Relaxed structures from a DFT study of Mg on Ti's site at the prismatic ⟨a⟩ edge dislocation in Ti (P63/mmc)

They can include metastable forms and reference structures, such as a clean host or a free molecule. Learned potentials proposed many of the starting structures, and made any amorphous part.

The defect in the dipole's cell (MgTi647), relaxed in PBEsol with the first 426 atoms held:
648
Lattice="39.0903 0 0 1.3669 30.2865 0 0 0 9.1859" pbc="T T T"
Ti 35.373 1.464 0.001
Ti 38.375 1.549 0.001
Ti 2.349 1.72 0.001
Ti 5.351 1.794 0.001
Ti 8.366 1.8 0.001
Ti 11.387 1.804 0.001
Ti 14.396 1.802 0.001
Ti 36.849 3.979 0.001
Ti 0.764 4.079 0.001
Ti 3.854 4.269 0.001
Ti 6.862 4.295 0.001
Ti 9.87 4.295 0.001
Ti 12.877 4.305 0.001
Ti 38.282 6.525 0.001
Ti 2.228 6.642 0.002
Ti 5.391 6.898 0.001
Ti 8.375 6.884 0.002
Ti 11.351 6.891 0.001
Ti 36.578 9 0.001
Ti 39.423 9.109 0.001
Ti 3.113 9.296 0.001
Ti 5.839 9.607 0.001
Ti 8.523 9.632 0
Ti 11.192 9.638 0.001
Ti 37.869 11.627 0.001
Ti 1.561 11.802 0.001
Ti 4.327 12.024 0.001
Ti 7.117 12.158 0
Ti 9.85 12.176 0
Ti 12.583 12.172 0
Ti 36.386 14.142 0.001
Ti 39.161 14.312 0.001
Ti 2.85 14.49 0
Ti 5.649 14.619 0
Ti 14.035 14.642 0
Ti 8.451 14.713 0
Ti 11.234 14.721 0
Ti 34.924 16.655 0.001
Ti 37.693 16.821 0.001
Ti 1.383 16.986 0.001
Ti 4.19 17.102 0
Ti 15.478 17.134 0
Ti 7.008 17.199 0
Ti 12.66 17.216 0
Ti 9.834 17.254 0
Ti 30.769 19.231 0.002
Ti 33.468 19.152 0.001
Ti 36.209 19.306 0.001
Ti 19.756 19.527 0.001
Ti 38.987 19.47 0.001
Ti 2.712 19.585 0
Ti 16.933 19.626 0.001
Ti 5.546 19.679 0
Ti 8.393 19.742 0
Ti 14.098 19.705 0
Ti 11.25 19.751 0
Ti 34.741 21.741 0.002
Ti 24.06 21.888 0.001
Ti 32.104 21.859 0
Ti 37.467 21.936 0.001
Ti 1.205 22.046 0.001
Ti 21.252 21.999 0.001
Ti 4.048 22.139 0
Ti 18.423 22.095 0.001
Ti 6.919 22.209 0
Ti 9.806 22.24 0
Ti 12.693 22.23 0
Ti 15.567 22.177 0
Ti 26.202 24.34 0.001
Ti 35.342 24.343 0.001
Ti 29.25 24.415 0.001
Ti 32.283 24.418 0.001
Ti 23.085 24.453 0.001
Ti 38.474 24.483 0.001
Ti 2.381 24.583 0.001
Ti 17.145 24.63 0.001
Ti 20.098 24.551 0.001
Ti 5.343 24.656 0.001
Ti 8.299 24.703 0.001
Ti 11.252 24.716 0.001
Ti 14.201 24.69 0
Ti 24.738 26.79 0.001
Ti 27.73 26.785 0.001
Ti 30.761 26.802 0.001
Ti 33.795 26.784 0.001
Ti 36.793 26.791 0.001
Ti 21.702 26.948 0.001
Ti 39.858 26.967 0.001
Ti 3.774 27.076 0.001
Ti 6.763 27.138 0.001
Ti 15.732 27.129 0.001
Ti 18.709 27.059 0.001
Ti 9.754 27.17 0.001
Ti 12.748 27.167 0.001
Ti 32.27 29.225 0.001
Ti 35.273 29.254 0.001
Ti 38.268 29.313 0.001
Ti 2.236 29.48 0.001
Ti 20.234 29.476 0.001
Ti 5.241 29.573 0.001
Ti 8.236 29.614 0.001
Ti 11.249 29.623 0.001
Ti 14.257 29.614 0.001
Ti 17.243 29.571 0.001
Ti 33.896 0.686 2.298
Ti 36.899 0.769 2.298
Ti 0.867 0.935 2.298
Ti 3.864 1.004 2.298
Ti 6.856 1.041 2.298
Ti 9.875 1.048 2.298
Ti 12.889 1.037 2.298
Ti 15.872 0.995 2.297
Ti 35.368 3.178 2.298
Ti 38.373 3.281 2.298
Ti 2.346 3.454 2.298
Ti 5.339 3.489 2.298
Ti 8.357 3.471 2.298
Ti 11.383 3.473 2.298
Ti 14.395 3.491 2.297
Ti 36.776 5.669 2.298
Ti 0.678 5.772 2.298
Ti 3.771 5.925 2.298
Ti 6.843 5.861 2.298
Ti 9.865 5.852 2.298
Ti 12.887 5.869 2.298
Ti 38.002 8.199 2.298
Ti 1.756 8.311 2.298
Ti 7.156 8.42 2.299
Ti 9.861 8.409 2.297
Ti 12.566 8.43 2.298
Ti 4.507 8.522 2.297
Ti 36.501 10.655 2.298
Ti 39.325 10.765 2.298
Ti 3.027 10.933 2.298
Ti 8.491 11.031 2.296
Ti 11.216 11.036 2.297
Ti 5.783 11.106 2.297
Ti 37.844 13.247 2.298
Ti 1.539 13.408 2.297
Ti 4.312 13.583 2.297
Ti 7.101 13.678 2.296
Ti 9.845 13.676 2.296
Ti 12.59 13.691 2.296
Ti 36.382 15.738 2.298
Ti 39.16 15.911 2.297
Ti 2.842 16.089 2.297
Ti 5.642 16.208 2.297
Ti 14.029 16.231 2.296
Ti 8.444 16.283 2.297
Ti 11.225 16.29 2.296
Ti 32.136 18.089 2.298
Ti 34.911 18.2 2.297
Ti 37.671 18.414 2.297
Ti 1.352 18.601 2.297
Ti 4.16 18.729 2.297
Ti 18.306 18.656 2.297
Ti 6.988 18.82 2.297
Ti 12.653 18.835 2.297
Ti 15.484 18.76 2.297
Ti 9.82 18.866 2.297
Ti 28.109 20.615 2.298
Ti 30.764 20.632 2.299
Ti 33.42 20.626 2.297
Ti 25.404 20.86 2.297
Ti 36.125 20.921 2.298
Ti 22.653 21.05 2.297
Ti 38.881 21.12 2.297
Ti 2.621 21.239 2.297
Ti 19.839 21.173 2.297
Ti 5.482 21.335 2.297
Ti 16.987 21.277 2.297
Ti 8.358 21.395 2.297
Ti 11.242 21.402 2.297
Ti 14.12 21.357 2.297
Ti 27.789 23.342 2.298
Ti 30.766 23.388 2.298
Ti 33.743 23.352 2.298
Ti 24.649 23.554 2.298
Ti 36.908 23.605 2.297
Ti 21.61 23.662 2.297
Ti 39.953 23.716 2.297
Ti 3.851 23.811 2.297
Ti 15.668 23.847 2.297
Ti 18.626 23.76 2.297
Ti 6.816 23.886 2.297
Ti 9.772 23.919 2.297
Ti 12.721 23.905 2.297
Ti 26.248 25.973 2.297
Ti 29.251 25.974 2.297
Ti 32.269 25.979 2.297
Ti 35.276 25.988 2.297
Ti 23.175 26.125 2.297
Ti 20.179 26.227 2.297
Ti 38.375 26.168 2.297
Ti 2.291 26.268 2.297
Ti 5.279 26.346 2.297
Ti 17.201 26.312 2.297
Ti 8.265 26.399 2.297
Ti 11.247 26.414 2.297
Ti 14.226 26.38 2.297
Ti 30.754 28.475 2.297
Ti 33.778 28.474 2.297
Ti 36.784 28.528 2.297
Ti 21.695 28.668 2.297
Ti 39.85 28.698 2.297
Ti 3.764 28.789 2.297
Ti 6.75 28.849 2.297
Ti 15.731 28.833 2.297
Ti 18.706 28.764 2.297
Ti 9.744 28.885 2.297
Ti 12.745 28.879 2.297
Ti 35.373 1.464 4.594
Ti 38.375 1.549 4.594
Ti 2.349 1.72 4.594
Ti 5.351 1.794 4.594
Ti 8.366 1.8 4.594
Ti 11.387 1.803 4.594
Ti 14.396 1.802 4.594
Ti 36.849 3.979 4.594
Ti 0.764 4.079 4.594
Ti 3.854 4.269 4.594
Ti 6.862 4.295 4.594
Ti 9.87 4.295 4.594
Ti 12.877 4.305 4.594
Ti 38.282 6.525 4.594
Ti 2.228 6.642 4.595
Ti 5.39 6.898 4.594
Ti 8.375 6.884 4.595
Ti 11.351 6.89 4.594
Ti 36.578 9 4.594
Ti 39.423 9.109 4.594
Ti 3.113 9.296 4.594
Ti 5.839 9.607 4.594
Ti 8.523 9.632 4.593
Ti 11.192 9.638 4.594
Ti 37.869 11.626 4.594
Ti 1.561 11.802 4.594
Ti 4.327 12.024 4.593
Ti 7.117 12.158 4.593
Ti 9.85 12.176 4.593
Ti 12.583 12.172 4.593
Ti 36.386 14.142 4.594
Ti 39.161 14.313 4.594
Ti 2.85 14.49 4.593
Ti 5.649 14.619 4.593
Ti 14.035 14.642 4.593
Ti 8.451 14.714 4.593
Ti 11.234 14.721 4.593
Ti 34.924 16.655 4.594
Ti 37.693 16.821 4.594
Ti 1.383 16.986 4.594
Ti 4.19 17.102 4.593
Ti 15.478 17.134 4.593
Ti 7.008 17.199 4.593
Ti 12.66 17.216 4.593
Ti 9.834 17.254 4.593
Ti 30.769 19.231 4.595
Ti 33.469 19.152 4.594
Ti 36.209 19.306 4.594
Ti 19.756 19.527 4.594
Ti 38.987 19.47 4.594
Ti 2.712 19.585 4.593
Ti 16.933 19.626 4.593
Ti 5.546 19.679 4.593
Ti 8.393 19.742 4.593
Ti 14.098 19.705 4.593
Ti 11.25 19.751 4.593
Ti 26.777 21.735 4.591
Ti 34.741 21.741 4.595
Ti 24.06 21.888 4.594
Ti 29.419 21.854 4.593
Ti 32.104 21.858 4.592
Ti 37.467 21.935 4.594
Ti 1.205 22.046 4.594
Ti 21.252 21.999 4.594
Ti 4.048 22.139 4.593
Ti 18.423 22.095 4.593
Ti 6.919 22.209 4.593
Ti 9.806 22.24 4.593
Ti 12.693 22.23 4.593
Ti 15.567 22.177 4.593
Ti 26.202 24.34 4.594
Ti 35.342 24.343 4.594
Ti 29.249 24.415 4.594
Ti 32.283 24.418 4.594
Ti 23.085 24.453 4.594
Ti 38.474 24.483 4.594
Ti 2.381 24.582 4.593
Ti 17.145 24.63 4.593
Ti 20.098 24.551 4.594
Ti 5.343 24.656 4.594
Ti 8.299 24.703 4.593
Ti 11.252 24.716 4.593
Ti 14.201 24.69 4.593
Ti 24.738 26.79 4.594
Ti 27.73 26.785 4.594
Ti 30.761 26.802 4.594
Ti 33.795 26.784 4.594
Ti 36.793 26.791 4.594
Ti 21.702 26.948 4.594
Ti 39.858 26.967 4.594
Ti 3.774 27.076 4.594
Ti 6.763 27.138 4.594
Ti 15.732 27.129 4.594
Ti 18.709 27.059 4.594
Ti 9.754 27.17 4.594
Ti 12.748 27.167 4.594
Ti 32.27 29.225 4.594
Ti 35.273 29.254 4.594
Ti 38.268 29.313 4.594
Ti 2.236 29.48 4.594
Ti 20.234 29.476 4.594
Ti 5.241 29.573 4.594
Ti 8.236 29.614 4.594
Ti 11.249 29.623 4.594
Ti 14.257 29.615 4.594
Ti 17.243 29.571 4.594
Ti 33.896 0.685 6.891
Ti 36.899 0.769 6.89
Ti 0.867 0.935 6.891
Ti 3.864 1.004 6.89
Ti 6.856 1.041 6.891
Ti 9.875 1.048 6.891
Ti 12.889 1.037 6.89
Ti 15.872 0.995 6.89
Ti 35.368 3.178 6.891
Ti 38.373 3.281 6.891
Ti 2.346 3.454 6.891
Ti 5.339 3.489 6.891
Ti 8.357 3.471 6.891
Ti 11.383 3.473 6.891
Ti 14.395 3.491 6.89
Ti 36.776 5.669 6.891
Ti 0.678 5.773 6.891
Ti 3.771 5.925 6.891
Ti 6.843 5.861 6.89
Ti 9.865 5.852 6.891
Ti 12.887 5.869 6.891
Ti 38.002 8.199 6.891
Ti 1.756 8.311 6.891
Ti 7.156 8.42 6.893
Ti 9.861 8.409 6.89
Ti 12.566 8.43 6.89
Ti 4.507 8.522 6.89
Ti 36.501 10.655 6.891
Ti 39.325 10.765 6.891
Ti 3.027 10.933 6.891
Ti 8.491 11.031 6.889
Ti 11.216 11.037 6.89
Ti 5.783 11.106 6.89
Ti 37.844 13.247 6.891
Ti 1.539 13.408 6.89
Ti 4.312 13.583 6.89
Ti 7.101 13.678 6.889
Ti 9.845 13.676 6.89
Ti 12.59 13.691 6.889
Ti 36.382 15.738 6.891
Ti 39.16 15.911 6.89
Ti 2.842 16.089 6.89
Ti 5.642 16.209 6.89
Ti 14.029 16.231 6.89
Ti 8.444 16.283 6.89
Ti 11.226 16.29 6.89
Ti 32.136 18.089 6.891
Ti 34.912 18.2 6.89
Ti 37.67 18.414 6.89
Ti 1.352 18.601 6.89
Ti 4.16 18.729 6.89
Ti 18.306 18.656 6.89
Ti 6.988 18.82 6.89
Ti 12.653 18.835 6.89
Ti 15.484 18.76 6.89
Ti 9.82 18.866 6.89
Ti 28.108 20.614 6.891
Ti 30.764 20.632 6.891
Ti 33.42 20.626 6.89
Ti 25.404 20.861 6.89
Ti 36.125 20.92 6.891
Ti 22.653 21.05 6.89
Ti 38.881 21.12 6.891
Ti 2.621 21.239 6.89
Ti 19.839 21.173 6.89
Ti 5.482 21.335 6.89
Ti 16.987 21.277 6.89
Ti 8.358 21.395 6.89
Ti 11.242 21.402 6.89
Ti 14.12 21.357 6.89
Ti 27.79 23.342 6.891
Ti 30.766 23.387 6.891
Ti 33.743 23.352 6.891
Ti 24.649 23.554 6.891
Ti 36.907 23.605 6.89
Ti 21.61 23.662 6.89
Ti 39.953 23.716 6.89
Ti 3.851 23.811 6.89
Ti 15.668 23.847 6.89
Ti 18.626 23.76 6.89
Ti 6.816 23.886 6.89
Ti 9.772 23.919 6.89
Ti 12.721 23.905 6.89
Ti 26.248 25.973 6.89
Ti 29.251 25.974 6.89
Ti 32.269 25.979 6.89
Ti 35.276 25.987 6.89
Ti 23.175 26.124 6.89
Ti 20.179 26.227 6.89
Ti 38.375 26.168 6.89
Ti 2.291 26.268 6.89
Ti 5.279 26.346 6.89
Ti 17.201 26.312 6.89
Ti 8.265 26.399 6.89
Ti 11.247 26.414 6.89
Ti 14.226 26.38 6.89
Ti 30.754 28.475 6.89
Ti 33.778 28.474 6.89
Ti 36.784 28.528 6.89
Ti 21.695 28.668 6.89
Ti 39.85 28.698 6.89
Ti 3.764 28.789 6.89
Ti 6.75 28.849 6.89
Ti 15.731 28.832 6.89
Ti 18.706 28.764 6.89
Ti 9.744 28.885 6.89
Ti 12.745 28.879 6.89
Ti 26.777 21.735 9.185
Ti 29.419 21.854 9.185
Ti 26.389 1.414 0.001
Ti 29.388 1.386 0.001
Ti 32.385 1.411 0.001
Ti 23.412 1.476 0.001
Ti 20.424 1.571 0.001
Ti 17.388 1.731 0.001
Ti 24.915 3.926 0.001
Ti 27.902 3.868 0.001
Ti 30.872 3.869 0.001
Ti 33.86 3.91 0.001
Ti 21.934 4.007 0.001
Ti 18.951 4.114 0.001
Ti 15.88 4.289 0.001
Ti 23.495 6.449 0
Ti 26.426 6.365 0
Ti 29.374 6.369 0.001
Ti 32.334 6.377 0.001
Ti 35.302 6.436 0.001
Ti 20.52 6.58 0.001
Ti 17.486 6.686 0.001
Ti 14.333 6.918 0.001
Ti 27.968 8.918 0.001
Ti 30.832 8.878 0.002
Ti 33.711 8.913 0.001
Mg 25.07 8.962 0.002
Ti 22.186 9.08 0
Ti 19.371 9.17 0.001
Ti 16.599 9.342 0.001
Ti 13.874 9.627 0.001
Ti 29.389 11.426 0.001
Ti 32.228 11.433 0.001
Ti 26.58 11.486 0.001
Ti 35.057 11.509 0.001
Ti 23.702 11.579 0.001
Ti 20.92 11.708 0.001
Ti 18.136 11.866 0.001
Ti 15.369 12.058 0.001
Ti 27.996 14.02 0.001
Ti 30.792 13.971 0.002
Ti 33.588 14.033 0.001
Ti 25.189 14.091 0.001
Ti 22.396 14.241 0.001
Ti 19.617 14.384 0.001
Ti 16.833 14.533 0.001
Ti 26.633 16.624 0.002
Ti 29.411 16.57 0.002
Ti 32.145 16.574 0.002
Ti 23.858 16.757 0.001
Ti 21.082 16.905 0.001
Ti 18.286 17.035 0.001
Ti 28.066 19.148 0.002
Ti 25.328 19.26 0.001
Ti 22.557 19.406 0.001
Ti 29.245 29.224 0.001
Ti 23.264 29.319 0.001
Ti 26.247 29.255 0.001
Ti 24.876 0.681 2.299
Ti 27.876 0.653 2.296
Ti 30.895 0.654 2.298
Ti 21.884 0.763 2.296
Ti 18.853 0.92 2.297
Ti 26.39 3.12 2.297
Ti 29.382 3.101 2.3
Ti 32.376 3.126 2.298
Ti 23.401 3.178 2.298
Ti 20.412 3.29 2.299
Ti 17.378 3.455 2.297
Ti 24.95 5.607 2.317
Ti 27.901 5.565 2.3
Ti 30.853 5.568 2.296
Ti 33.813 5.604 2.298
Ti 22.004 5.689 2.299
Ti 19.026 5.797 2.294
Ti 15.952 5.94 2.297
Ti 29.381 8.046 2.3
Ti 23.604 8.133 2.325
Ti 26.514 8.059 2.323
Ti 32.268 8.056 2.299
Ti 35.149 8.11 2.298
Ti 20.78 8.243 2.301
Ti 17.955 8.35 2.299
Ti 15.211 8.544 2.297
Ti 30.813 10.537 2.297
Ti 25.108 10.642 2.327
Ti 27.96 10.554 2.314
Ti 33.663 10.571 2.297
Ti 22.266 10.712 2.314
Ti 19.458 10.826 2.296
Ti 16.678 10.976 2.296
Ti 13.923 11.125 2.297
Ti 29.379 13.045 2.299
Ti 26.556 13.107 2.299
Ti 32.213 13.052 2.299
Ti 35.034 13.135 2.298
Ti 23.732 13.203 2.298
Ti 20.934 13.328 2.298
Ti 18.155 13.47 2.298
Ti 15.38 13.616 2.296
Ti 30.783 15.544 2.297
Ti 27.982 15.597 2.299
Ti 33.585 15.617 2.298
Ti 25.184 15.693 2.295
Ti 22.397 15.838 2.299
Ti 19.619 15.994 2.296
Ti 16.835 16.133 2.296
Ti 29.409 18.084 2.298
Ti 26.638 18.166 2.298
Ti 23.875 18.346 2.297
Ti 21.103 18.517 2.297
Ti 24.735 28.514 2.297
Ti 27.734 28.468 2.297
Ti 26.394 1.412 4.594
Ti 29.387 1.384 4.594
Ti 32.385 1.411 4.594
Ti 23.408 1.473 4.594
Ti 20.424 1.569 4.594
Ti 17.389 1.731 4.594
Ti 24.915 3.916 4.594
Ti 27.89 3.873 4.594
Ti 30.873 3.87 4.594
Ti 33.861 3.91 4.594
Ti 21.942 4.011 4.593
Ti 18.947 4.117 4.594
Ti 15.879 4.288 4.594
Ti 26.436 6.396 4.593
Ti 29.38 6.363 4.594
Ti 32.334 6.375 4.594
Ti 35.301 6.436 4.594
Ti 23.476 6.475 4.593
Ti 20.507 6.574 4.593
Ti 17.488 6.684 4.594
Ti 14.334 6.918 4.594
Ti 27.942 8.893 4.594
Ti 30.825 8.881 4.594
Ti 33.712 8.914 4.594
Ti 25.071 8.958 4.595
Ti 22.21 9.058 4.594
Ti 19.376 9.177 4.594
Ti 16.598 9.342 4.594
Ti 13.874 9.627 4.594
Ti 29.398 11.425 4.594
Ti 32.232 11.431 4.594
Ti 26.558 11.486 4.595
Ti 35.057 11.509 4.594
Ti 23.725 11.581 4.593
Ti 20.91 11.708 4.594
Ti 18.134 11.867 4.594
Ti 15.369 12.058 4.593
Ti 27.996 14.013 4.594
Ti 30.793 13.976 4.594
Ti 33.589 14.034 4.594
Ti 25.188 14.101 4.594
Ti 22.398 14.23 4.594
Ti 19.616 14.39 4.594
Ti 16.832 14.534 4.593
Ti 26.631 16.623 4.595
Ti 29.412 16.57 4.595
Ti 32.145 16.574 4.595
Ti 23.86 16.755 4.594
Ti 21.08 16.905 4.594
Ti 18.287 17.035 4.594
Ti 28.066 19.147 4.595
Ti 25.329 19.261 4.594
Ti 22.557 19.405 4.594
Ti 29.245 29.224 4.594
Ti 23.263 29.319 4.594
Ti 26.247 29.254 4.594
Ti 24.876 0.681 6.889
Ti 27.876 0.652 6.891
Ti 30.895 0.654 6.891
Ti 21.883 0.763 6.891
Ti 18.853 0.92 6.891
Ti 26.39 3.12 6.891
Ti 29.382 3.101 6.889
Ti 32.376 3.126 6.891
Ti 23.401 3.178 6.891
Ti 20.412 3.29 6.889
Ti 17.378 3.455 6.89
Ti 24.95 5.606 6.872
Ti 27.901 5.565 6.888
Ti 30.852 5.569 6.893
Ti 33.812 5.604 6.891
Ti 22.003 5.689 6.888
Ti 19.026 5.797 6.893
Ti 15.952 5.94 6.89
Ti 29.381 8.045 6.888
Ti 23.604 8.132 6.866
Ti 26.514 8.059 6.867
Ti 32.268 8.056 6.889
Ti 35.149 8.11 6.891
Ti 20.78 8.243 6.887
Ti 17.955 8.35 6.889
Ti 15.211 8.544 6.891
Ti 30.813 10.537 6.891
Ti 25.107 10.642 6.862
Ti 27.961 10.554 6.873
Ti 33.663 10.571 6.892
Ti 22.267 10.714 6.873
Ti 19.458 10.825 6.891
Ti 16.678 10.976 6.89
Ti 13.923 11.125 6.89
Ti 29.379 13.045 6.889
Ti 26.556 13.108 6.889
Ti 32.213 13.052 6.89
Ti 35.034 13.135 6.891
Ti 23.733 13.201 6.89
Ti 20.934 13.329 6.889
Ti 18.155 13.47 6.889
Ti 15.38 13.616 6.89
Ti 30.783 15.544 6.892
Ti 27.982 15.596 6.89
Ti 33.585 15.617 6.891
Ti 25.183 15.694 6.893
Ti 22.397 15.838 6.889
Ti 19.619 15.994 6.891
Ti 16.834 16.132 6.89
Ti 29.408 18.084 6.891
Ti 26.638 18.166 6.891
Ti 23.875 18.346 6.89
Ti 21.102 18.517 6.89
Ti 24.735 28.513 6.89
Ti 27.734 28.468 6.89

The defect in the perfect supercell (MgTi255), relaxed in PBEsol with the first 38 atoms held:
256
Lattice="23.2114 0 0 11.6057 20.1017 0 0 0 9.1859" pbc="T T T"
Ti 11.606 1.675 0
Ti 11.606 6.701 0
Ti 10.155 9.213 0
Ti 13.056 9.213 0
Ti 17.409 11.726 0
Ti 29.014 11.726 0
Ti 21.761 14.239 0
Ti 24.662 14.239 0
Ti 23.212 16.751 0
Ti 11.606 3.35 2.297
Ti 11.606 8.376 2.297
Ti 7.254 10.888 2.297
Ti 15.958 10.888 2.297
Ti 20.31 13.401 2.297
Ti 23.212 13.401 2.297
Ti 26.113 13.401 2.297
Ti 21.761 15.914 2.297
Ti 24.662 15.914 2.297
Ti 23.212 18.427 2.297
Ti 11.606 1.675 4.593
Ti 11.606 6.701 4.593
Ti 10.155 9.213 4.593
Ti 13.056 9.213 4.593
Ti 17.409 11.726 4.593
Ti 29.014 11.726 4.593
Ti 21.761 14.239 4.593
Ti 24.662 14.239 4.593
Ti 23.212 16.751 4.593
Ti 11.606 3.35 6.889
Ti 11.606 8.376 6.889
Ti 7.254 10.888 6.889
Ti 15.958 10.888 6.889
Ti 20.31 13.401 6.889
Ti 23.212 13.401 6.889
Ti 26.113 13.401 6.889
Ti 21.761 15.914 6.889
Ti 24.662 15.914 6.889
Ti 23.212 18.427 6.889
Ti 2.927 1.7 -0.001
Ti 5.812 1.676 -0.001
Ti 8.706 1.675 0
Ti 14.507 1.675 -0.001
Ti 4.362 4.193 -0.001
Ti 7.258 4.191 0
Ti 10.158 4.188 0
Ti 13.056 4.189 0
Ti 15.956 4.192 -0.001
Ti 24.696 4.198 -0.001
Ti 5.808 6.703 0
Ti 8.707 6.702 0
Ti 14.506 6.702 0
Ti 17.405 6.703 -0.001
Ti 20.307 6.708 -0.001
Ti 23.212 6.691 -0.001
Ti 26.118 6.708 -0.001
Ti 7.255 9.215 0
Ti 15.957 9.215 0
Ti 18.861 9.215 0
Ti 21.762 9.211 -0.001
Ti 24.663 9.211 0
Ti 27.564 9.215 0
Ti 8.705 11.725 0
Ti 11.607 11.724 0
Ti 14.509 11.724 0
Ti 20.311 11.727 0
Ti 23.212 11.726 0
Ti 26.114 11.727 0
Ti 10.158 14.235 -0.001
Ti 13.057 14.234 -0.001
Ti 15.96 14.239 0
Ti 18.86 14.239 0
Ti 27.565 14.24 0
Ti 30.465 14.238 -0.001
Ti 14.512 16.745 -0.001
Ti 17.407 16.754 -0.001
Ti 20.311 16.752 0
Ti 26.114 16.752 0
Ti 29.019 16.754 -0.001
Ti 18.858 19.266 0
Ti 21.762 19.264 0
Ti 24.664 19.265 0
Ti 27.568 19.267 -0.001
Ti 1.472 0.823 2.32
Ti 4.357 0.839 2.297
Ti 7.255 0.836 2.297
Ti 10.155 0.837 2.296
Ti 13.055 0.837 2.296
Ti 15.954 0.837 2.297
Ti 18.853 0.84 2.297
Ti 21.737 0.823 2.319
Ti 8.706 3.35 2.296
Ti 2.912 3.356 2.31
Ti 5.811 3.351 2.296
Ti 14.505 3.35 2.295
Ti 17.399 3.352 2.297
Ti 20.298 3.356 2.309
Ti 23.211 3.376 2.32
Ti 4.357 5.869 2.296
Ti 7.254 5.863 2.297
Ti 10.154 5.863 2.296
Ti 13.055 5.863 2.296
Ti 15.955 5.864 2.297
Ti 18.852 5.869 2.296
Ti 21.755 5.866 2.298
Ti 24.666 5.866 2.297
Ti 5.803 8.378 2.296
Ti 8.704 8.375 2.296
Ti 14.506 8.376 2.296
Ti 17.407 8.377 2.295
Ti 20.308 8.378 2.297
Ti 23.21 8.373 2.295
Ti 26.113 8.378 2.297
Ti 10.154 10.887 2.296
Ti 13.056 10.887 2.296
Ti 18.858 10.889 2.296
Ti 21.761 10.887 2.296
Ti 24.661 10.887 2.296
Ti 27.563 10.888 2.296
Ti 8.703 13.399 2.295
Ti 11.605 13.397 2.297
Ti 14.508 13.399 2.295
Ti 17.409 13.4 2.296
Ti 29.013 13.4 2.296
Ti 10.152 15.905 2.296
Ti 13.058 15.905 2.296
Ti 15.959 15.911 2.297
Ti 18.858 15.914 2.296
Ti 27.564 15.914 2.296
Ti 30.463 15.911 2.297
Ti 11.605 18.413 2.308
Ti 14.507 18.42 2.297
Ti 17.406 18.427 2.294
Ti 20.309 18.426 2.296
Ti 26.114 18.426 2.296
Ti 29.016 18.427 2.294
Ti 31.915 18.42 2.296
Ti 2.904 1.675 4.591
Ti 5.805 1.678 4.592
Ti 8.707 1.676 4.593
Ti 14.506 1.677 4.592
Ti 17.409 1.679 4.592
Ti 20.309 1.676 4.59
Ti 23.213 1.676 4.591
Ti 4.365 4.195 4.592
Ti 7.261 4.19 4.592
Ti 10.158 4.189 4.593
Ti 13.057 4.189 4.593
Ti 15.953 4.19 4.593
Ti 18.85 4.195 4.592
Ti 21.762 4.19 4.591
Ti 24.664 4.191 4.591
Ti 5.808 6.706 4.592
Ti 8.708 6.702 4.593
Ti 14.505 6.703 4.593
Ti 17.405 6.706 4.593
Ti 20.308 6.701 4.592
Ti 23.212 6.699 4.592
Ti 26.117 6.7 4.592
Ti 7.255 9.215 4.593
Ti 15.957 9.215 4.593
Ti 18.859 9.216 4.593
Ti 21.763 9.212 4.593
Ti 24.661 9.212 4.593
Ti 27.566 9.215 4.593
Ti 8.705 11.726 4.593
Ti 11.607 11.722 4.593
Ti 14.508 11.725 4.593
Ti 20.311 11.726 4.593
Ti 23.212 11.727 4.593
Ti 26.113 11.726 4.593
Ti 10.155 14.233 4.593
Ti 13.059 14.233 4.593
Ti 15.96 14.237 4.593
Ti 18.859 14.239 4.593
Ti 27.566 14.24 4.593
Ti 30.466 14.237 4.592
Ti 11.607 16.739 4.592
Ti 14.506 16.749 4.592
Ti 31.92 16.75 4.592
Ti 17.409 16.754 4.593
Ti 20.311 16.752 4.593
Ti 26.114 16.752 4.593
Ti 29.017 16.755 4.592
Ti 13.06 19.264 4.591
Ti 15.957 19.265 4.592
Ti 18.858 19.264 4.593
Ti 21.761 19.265 4.593
Ti 24.665 19.265 4.593
Ti 27.568 19.264 4.593
Ti 30.469 19.266 4.591
Ti 33.367 19.263 4.589
Ti 1.474 0.824 6.859
Ti 4.356 0.84 6.885
Ti 7.255 0.836 6.888
Ti 10.155 0.837 6.889
Ti 13.055 0.837 6.889
Ti 15.954 0.837 6.887
Ti 18.853 0.84 6.885
Ti 21.737 0.824 6.859
Ti 8.706 3.35 6.89
Ti 2.912 3.356 6.872
Ti 5.811 3.352 6.888
Ti 14.504 3.35 6.89
Ti 17.4 3.352 6.888
Ti 20.299 3.356 6.873
Ti 23.211 3.377 6.86
Ti 4.357 5.869 6.888
Ti 7.255 5.863 6.889
Ti 10.155 5.863 6.889
Ti 13.055 5.863 6.89
Ti 15.954 5.864 6.888
Ti 18.852 5.869 6.888
Ti 21.754 5.865 6.886
Ti 24.666 5.865 6.886
Ti 5.803 8.377 6.89
Ti 8.704 8.375 6.889
Ti 14.506 8.376 6.89
Ti 17.407 8.378 6.89
Ti 20.308 8.378 6.888
Ti 23.21 8.373 6.89
Ti 26.113 8.378 6.888
Ti 10.154 10.887 6.89
Ti 13.057 10.887 6.89
Ti 18.859 10.889 6.89
Ti 21.761 10.888 6.889
Ti 24.661 10.887 6.889
Ti 27.563 10.888 6.889
Ti 8.703 13.399 6.89
Ti 11.605 13.397 6.888
Ti 14.508 13.398 6.89
Ti 17.409 13.4 6.889
Ti 29.013 13.4 6.889
Ti 10.152 15.905 6.888
Ti 13.058 15.905 6.888
Ti 15.959 15.911 6.888
Ti 18.858 15.914 6.889
Ti 27.564 15.914 6.889
Ti 30.462 15.911 6.887
Ti 11.605 18.414 6.871
Ti 14.506 18.419 6.886
Ti 17.406 18.427 6.89
Ti 20.309 18.426 6.889
Ti 26.114 18.426 6.89
Ti 29.016 18.427 6.889
Ti 31.915 18.42 6.884
Ti 17.402 1.676 9.185
Ti 20.287 1.699 9.182
Mg 23.211 1.676 9.182
Ti 18.853 4.193 9.184
Ti 21.73 4.198 9.185
Ti 11.607 16.744 9.184
Ti 31.913 16.745 9.184
Ti 13.049 19.232 9.185
Ti 33.376 19.232 9.182
Ti 15.95 19.27 9.185
Ti 30.475 19.27 9.183
